Relaxed surfaces of Ag4Ca3I10 (P-1)

Miller indices refer to the conventional cell with roughly a = 7.9 Å, b = 11.6 Å, c = 16.0 Å, alpha = 81.6°, beta = 76.1°, gamma = 70.3°. A slab's termination, or an adsorbate's site, needn't be the most stable one. Unless it was free, the lattice is the bulk crystal's, which may come from another functional.

A (001) slab (8 Ag, 6 Ca and 20 I atoms), relaxed in r2SCAN with the first 14 atoms held:
34
Lattice="7.9286 0 0 -4.0054 10.9608 0 0 0 28.0663" pbc="T T F"
Ag 4.218 0.973 11.233
I 2.671 3.425 11.491
Ag -3.576 9.797 11.523
I 7.003 1.406 11.755
I -1.426 5.774 11.867
I 2.485 7.829 12.312
I -1.109 10.047 12.825
I 0.926 5.129 15.258
I 5.234 2.867 15.72
I 1.2 0.842 16.215
I 4.711 7.448 16.325
Ag 3.404 4.856 16.541
I 1.081 9.461 16.608
Ag -0.436 6.991 16.835
I 0.975 1.996 7.495
I 5.29 4.248 8.017
I 1.246 6.291 8.459
I 0.783 10.658 8.595
Ag 3.43 2.275 8.816
I -2.828 8.635 8.853
Ag 7.578 0.143 9.11
Ca -0.082 3.774 9.812
Ca 3.879 6.031 10.164
Ca -0.075 8.279 10.514
Ca -0.143 3.35 17.544
Ca 3.844 1.099 17.902
Ca 3.82 9.805 18.283
Ag 4.123 6.179 18.968
I 2.615 3.698 19.206
Ag 0.324 8.294 19.27
I -1.017 5.713 19.476
I 6.475 1.368 19.612
I -1.544 10.27 20.061
I 2.782 8.012 20.593

A (213) slab (32 Ag, 24 Ca and 80 I atoms), relaxed in r2SCAN:
136
Lattice="20.0247 0 0 10.7631 19.0977 0 0 0 27.679" pbc="T T F"
I 8.672 1.177 7.732
I 23.77 10.11 7.768
I 27.813 17.597 7.982
I 10.647 5.184 8.231
I 21.373 6.3 8.196
I 6.392 6.605 8.235
I 13.759 8.64 8.184
I 17.958 9.189 8.199
I 15.292 12.807 8.167
I 22.928 15.957 8.419
I 14.135 17.845 8.407
Ag 25.037 17.748 8.525
I 20.087 1.67 8.582
I 26.681 13.227 8.564
Ag 13.725 15.105 8.642
Ca 7.874 3.918 8.716
Ag 18.617 6.52 8.68
Ag 9.027 7.421 8.673
Ca 21.01 9.343 8.702
I 13.942 1.414 8.846
Ca 12.628 11.347 8.808
I 11.109 14.112 8.791
I 18.448 16.158 8.841
Ca 17.111 1.425 8.969
I 16.625 4.612 9.037
I 9.645 10.115 9.005
Ca 23.727 12.912 9.002
I 4.988 2.636 9.116
I 20.587 12.469 9.093
Ca 17.086 18.836 9.057
Ag 19.967 4.206 9.586
Ag 11.699 7.533 9.599
Ag 26.537 15.666 9.721
Ag 16.27 14.927 9.872
Ag 12.95 18.006 10.944
Ag 6.367 6.436 11.036
Ag 17.989 9.421 10.995
Ag 22.447 16.909 11.034
I 10.832 0.42 11.706
I 10.354 17.213 11.704
I 8.141 4.126 11.82
I 20.911 9.075 11.796
Ca 13.865 0.86 11.932
I 12.718 11.472 11.861
Ca 11.553 14.394 11.903
I 16.973 1.346 12.04
I 14.552 15.447 12.042
I 25.349 16.828 11.987
I 15.966 7.611 12.08
I 6.838 9.128 12.067
I 23.823 12.507 12.091
I 17.38 18.999 12.138
Ca 5.288 2.733 12.205
Ca 16.628 4.484 12.234
Ca 9.833 10.207 12.183
Ca 20.69 12.232 12.186
I 19.686 4.821 12.315
I 11.162 7.416 12.345
I 17.571 11.912 12.298
I 13.536 3.959 12.374
I 4.011 5.576 12.373
I 8.7 13.143 12.364
I 2.464 1.356 12.561
I 20.461 15.36 12.568
Ag 8.496 6.807 12.926
Ag 18.799 7.409 12.896
Ag 23.328 15.122 13.174
Ag 14.851 18.082 13.152
Ag 11.007 0.8 14.505
Ag 10.223 16.937 14.527
Ag 15.536 8.513 14.783
Ag 5.815 9.115 14.753
I 13.874 0.562 15.111
I 11.846 14.566 15.118
I 5.61 2.779 15.315
I 23.173 8.505 15.334
I 10.299 10.346 15.306
I 20.799 11.963 15.305
I 16.764 4.01 15.381
I 14.649 11.1 15.364
Ca 17.707 11.438 15.445
Ca 13.645 3.69 15.493
Ca 4.477 5.715 15.496
Ca 9.022 13.188 15.474
I 27.718 16.021 15.541
I 19.783 0.475 15.637
I 10.512 3.415 15.588
I 7.472 6.794 15.612
I 18.368 8.311 15.599
I 17.362 14.576 15.639
Ca 20.47 15.062 15.747
I 19.749 18.191 15.692
Ca 2.757 1.528 15.776
I 21.617 4.45 15.818
I 13.424 6.847 15.883
I 26.194 11.795 15.859
I 23.503 15.502 15.973
I 14.72 17.807 15.975
Ag 7.943 9.486 16.643
Ag 22.651 18.11 16.645
Ag 16.346 6.501 16.684
Ag 12.123 17.013 16.735
Ag 18.065 0.995 17.807
Ag 7.798 0.256 17.958
Ag 22.636 8.389 18.08
Ag 14.368 11.716 18.093
I 13.748 3.453 18.586
I 17.71 11.31 18.642
I 9.322 13.286 18.563
Ca 28.012 16.184 18.622
Ca 10.608 3.009 18.677
I 4.665 5.807 18.674
Ca 17.224 14.497 18.71
I 20.393 14.508 18.833
I 26.65 18.861 18.838
I 3.201 1.81 18.888
Ca 21.707 4.575 18.871
Ag 0.585 0.817 19.037
Ca 13.325 6.579 18.977
Ag 5.284 8.501 19.006
Ag 15.718 9.402 18.999
Ca 26.461 12.004 18.963
I 7.654 2.695 19.115
I 14.248 14.252 19.097
Ag 20.061 17.272 19.154
I 10.938 17.174 19.272
I 22.17 19.062 19.26
I 7.918 9.317 19.444
I 23.688 10.738 19.448
I 19.043 3.115 19.512
I 16.377 6.733 19.48
I 20.576 7.282 19.495
I 12.962 9.622 19.483
I 17.285 17.423 19.697
I 10.565 5.812 19.911
I 25.663 14.744 19.947

A (001) slab (16 Ag, 12 Ca and 40 I atoms), relaxed in r2SCAN with the first 26 atoms held:
68
Lattice="11.6697 0 0 5.4427 14.894 0 0 0 30.4998" pbc="T T F"
I 9.222 2.426 12.312
I 11.943 9.873 12.312
I 12.539 5.04 12.825
I 15.26 12.487 12.825
I 7.221 4.817 15.258
I 9.942 12.264 15.258
I 3.618 1.547 15.72
I 6.339 8.994 15.72
I 3.1 6.031 16.215
I 5.822 13.478 16.215
I 8.1 0.465 16.325
I 10.822 7.912 16.325
Ag 6.114 2.583 16.541
Ag 8.836 10.03 16.541
I 11.237 3.185 16.608
I 13.958 10.632 16.608
Ag 9.437 5.457 16.835
Ag 12.158 12.904 16.835
Ca 5.921 6.432 17.544
Ca 8.642 13.879 17.544
Ca 2.434 3.458 17.907
Ca 5.155 10.905 17.907
Ca 10.617 0.485 18.271
Ca 13.338 7.932 18.271
Ag 7.101 1.46 18.98
Ag 9.822 8.907 18.98
I 4.153 5.762 7.687
I 4.581 0.886 8.289
I 7.382 8.531 8.271
I 8.148 4.087 8.527
I 15.074 10.527 8.609
I 10.656 11.682 8.653
I 12.35 2.902 8.8
I 11.693 7.186 8.853
I 14.43 14.559 8.865
Ag 2.864 7.823 9.046
Ag 3.497 3.424 9.086
Ca 6.253 6.146 9.946
Ca 7.001 1.672 10.16
Ag 5.659 9.853 10.194
Ca 9.678 9.174 10.286
Ca 9.049 13.71 10.413
Ag 10.934 0.926 10.471
Ca 10.531 4.737 10.524
Ca 13.214 12.126 10.523
Ag 13.109 7.437 11.512
Ag 2.204 2.946 11.568
I 5.032 3.687 11.623
I 7.68 11.152 11.762
I 4.327 7.809 11.892
I 8.606 6.774 11.957
I 1.507 0.287 12.107
I 11.507 14.301 12.118
Ag 5.215 10.227 13.337
Ag 9.697 0.125 14.01
I 5.284 3.869 19.03
I 7.986 11.139 19.159
Ag 10.515 4.447 19.318
Ag 13.13 11.667 19.303
I 11.154 13.712 19.302
I 8.433 6.469 19.445
I 1.809 0.869 19.56
I 4.524 8.367 19.571
I 15.616 12.809 20.025
I 13.016 5.41 20.075
I 9.48 2.171 20.458
I 12.014 9.46 20.602
I 5.886 1.426 21.792

A (01-1) slab (16 Ag, 12 Ca and 40 I atoms), relaxed in r2SCAN with the first 33 atoms held:
68
Lattice="7.9286 0 0 0.1605 19.623 0 0 0 31.8491" pbc="T T F"
I 5.444 12.609 12.252
Ca 0 0 12.353
Ca 4.045 9.812 12.353
I 2.645 7.014 12.454
I 5.284 1.493 13.19
I 1.426 10.996 13.599
I 6.848 17.001 13.605
I 6.98 5.246 13.889
Ca 0.086 8.159 13.918
Ca 4.099 18.524 14.355
Ag 4.513 6.427 14.491
I 3.217 15.541 15.018
I 1.389 0.639 15.092
I 5.258 9.255 15.222
Ag 0.436 15.662 15.693
I 7.003 13.274 16.192
Ag 7.648 18.392 16.157
I 3.158 4.665 16.376
Ag 0.373 5.343 16.355
Ag 3.711 7.544 16.997
I 0.926 8.222 16.976
Ag 4.525 14.118 17.196
I 5.17 19.236 17.16
Ag 3.808 16.848 17.66
I 6.755 3.632 18.131
I 2.695 12.248 18.261
I 1.027 16.969 18.334
Ag 7.5 6.459 18.861
Ca 0.145 13.985 18.998
Ca 3.998 4.728 19.434
I 5.032 7.64 19.464
I 5.325 15.508 19.748
I 2.658 1.891 19.753
I 2.382 1.029 7.587
I 7.217 11.515 7.754
Ag 2.558 3.699 7.926
I 1.843 6.26 8.141
I 4.523 15.139 8.205
Ag 4.67 12.272 8.6
Ag 6.977 14.127 8.948
Ag 7.909 1.72 9.018
I 5.609 3.586 9.037
Ag 0.288 4.521 9.536
I 2.862 10.366 9.49
I 6.697 18.937 9.631
Ca 4.051 1.134 10.309
Ag 3.623 13.947 10.599
Ca 0.141 11.422 10.747
I 0.92 14.456 10.948
I 6.687 8.611 11.107
I 1.484 2.7 11.493
I 2.819 18.162 11.476
I 6.687 11.387 20.153
I 1.461 5.921 20.885
Ca 4.027 12.895 21.012
I 6.633 0.272 21.139
Ca 0.081 3.14 21.065
I 1.424 14.443 21.864
I 2.665 10.289 22.19
I 5.349 4.237 22.289
Ca 4.013 1.402 22.479
Ag 0.915 0.032 22.731
Ca 7.961 11.84 22.93
I 3.316 18.21 23.175
I 5.466 13.581 23.707
I 1.482 2.654 23.837
Ag 4.854 10.756 23.754
I 7.08 9.541 24.679

A (011) slab (16 Ag, 12 Ca and 40 I atoms), relaxed in r2SCAN with the first 34 atoms held:
68
Lattice="7.9286 0 0 0.0784 18.3542 0 0 0 33.2958" pbc="T T F"
I 5.188 4.173 12.151
I 6.458 8.984 12.533
Ca 7.807 2.601 12.849
Ca 7.846 11.779 12.849
I 1.307 14.573 13.165
I 2.498 1.03 13.547
I 2.562 10.489 13.975
I 1.092 5.118 14.335
Ca 3.857 13.296 14.555
I 4.927 16.178 14.825
Ca 3.848 3.522 14.931
Ag 7.405 14.95 15.284
I 6.408 1.759 15.519
I 6.605 12.079 15.739
I 4.689 6.425 15.896
Ag 7.474 6.217 16.542
Ag 0.347 3.482 16.754
Ag 3.566 15.849 17.242
I 0.866 8.573 17.278
I 0.784 16.524 17.354
I 2.975 12.922 17.588
I 2.815 2.519 17.665
Ag 0.193 13.598 17.701
Ag 3.334 7.61 18.188
Ag 4.135 4.875 18.401
I 6.92 4.667 19.046
I 5.082 17.367 19.204
I 5.201 9.333 19.424
Ag 4.282 14.497 19.659
Ca 7.761 7.57 20.011
I 6.76 13.268 20.118
Ca 7.831 16.15 20.388
I 2.589 5.974 20.608
I 1.118 0.603 20.967
I 6.751 16.149 7.144
I 4.87 2.61 7.923
Ag 5.276 18.213 8.016
I 4.656 10.597 8.103
I 7.301 6.927 8.166
Ag 7.202 9.745 8.833
Ag 4.855 7.873 9.007
Ag 0.166 17.356 9.155
Ag 7.1 1.766 9.314
I 2.898 17.354 9.596
I 1.093 11.517 9.95
I 1.225 3.442 10.128
Ca 3.767 1.681 10.743
Ag 0.27 7.865 10.665
I 2.981 7.341 10.957
Ca 3.833 10.353 11.1
I 6.509 0.013 11.524
I 5.217 13.1 11.725
I 1.255 10.069 21.381
I 2.419 14.821 21.737
Ca 3.883 8.476 22.115
Ca 3.798 17.587 22.142
I 5.106 2.088 22.463
I 6.482 6.869 22.826
I 6.452 16.374 23.274
I 5.235 10.989 23.502
Ca 7.715 0.816 23.735
Ag 2.912 2.146 24.095
Ca 7.876 9.386 24.102
I 0.676 3.522 24.741
I 2.435 7.578 24.737
I 2.408 17.789 24.946
Ag 3.051 10.38 25.027
I 0.824 11.517 26.051
